Relaxed structures from a DFT study of the aqueous cleavage of the Si-F bond of Si(OH)F2-F by OH⁻; 3 further explicit waters

They can include metastable forms and fragments. Learned potentials proposed many of the starting structures.

The reactants' complex (3 F, 8 H, 5 O and 1 Si atoms, charge -1, singlet), relaxed in B3LYP-D4 in a continuum of water:
17
pbc="F F F"
O -0.514 0.586 -0.491
Si -1.412 1.655 -1.171
F -1.05 1.977 -2.705
F -2.978 1.291 -1.228
F -1.39 3.103 -0.472
O 1.234 0.937 1.536
O 1.493 -1.877 1.327
O -1.219 -1.801 0.546
O 1.537 -0.953 -1.49
H 1.993 1.425 1.183
H 0.592 0.886 0.78
H 1.548 -0.913 1.508
H 0.537 -2.001 1.134
H -1.043 -0.901 0.163
H -1.839 -1.648 1.274
H 0.793 -0.355 -1.245
H 1.719 -1.411 -0.647

The products' complex (3 F, 8 H, 5 O and 1 Si atoms, charge -1, singlet), relaxed in B3LYP-D4 in a continuum of water:
17
pbc="F F F"
O -1.4 1.533 -0.405
Si -2.077 0.629 0.724
F -1.712 1.205 2.185
F -3.664 0.846 0.628
F 0.997 1.422 -0.938
O -1.828 -0.956 0.695
O 1.101 -0.889 -2.167
O 0.58 -1.876 0.366
O 1.762 0.409 1.355
H -0.392 1.493 -0.631
H -0.897 -1.34 0.566
H 0.342 -0.941 -2.767
H 1.062 0.026 -1.776
H 1.093 -1.17 0.83
H 0.756 -1.682 -0.587
H 2.727 0.434 1.433
H 1.553 0.857 0.492

An intermediate (3 F, 8 H, 5 O and 1 Si atoms, charge -1, singlet), relaxed in B3LYP-D4 in a continuum of water:
17
pbc="F F F"
O 0.617 1.827 -0.443
Si -1.028 1.485 -0.333
F -1.282 2.869 0.634
F -0.768 0.158 -1.407
F -2.048 2.121 -1.459
O -1.419 -2.259 0.742
O 2.373 -0.078 0.583
O -1.651 0.517 0.853
O 0.856 -1.967 -0.795
H 0.86 2.636 0.031
H -1.604 -0.457 0.723
H 1.805 0.632 0.202
H 3.257 0.086 0.222
H 0.319 -1.263 -1.212
H -1.241 -2.564 1.645
H -0.547 -2.295 0.28
H 1.503 -1.446 -0.267

An intermediate (3 F, 8 H, 5 O and 1 Si atoms, charge -1, singlet), relaxed in B3LYP-D4 in a continuum of water:
17
pbc="F F F"
O -0.844 0.58 -1.37
Si -1.268 1.54 -0.136
F -0.336 2.814 0.287
F -2.516 1.136 0.837
F -2.258 2.528 -1.055
O 2.239 0.188 0.282
O -0.213 0.59 1.135
O -0.681 -1.985 0.982
O 0.741 -1.398 -1.072
H -0.204 -0.227 -1.268
H 2.589 0.896 -0.279
H -0.463 -0.387 1.219
H 0.77 0.567 0.898
H -0.103 -1.935 0.141
H -0.178 -2.514 1.62
H 0.929 -1.917 -1.865
H 1.794 -0.476 -0.354
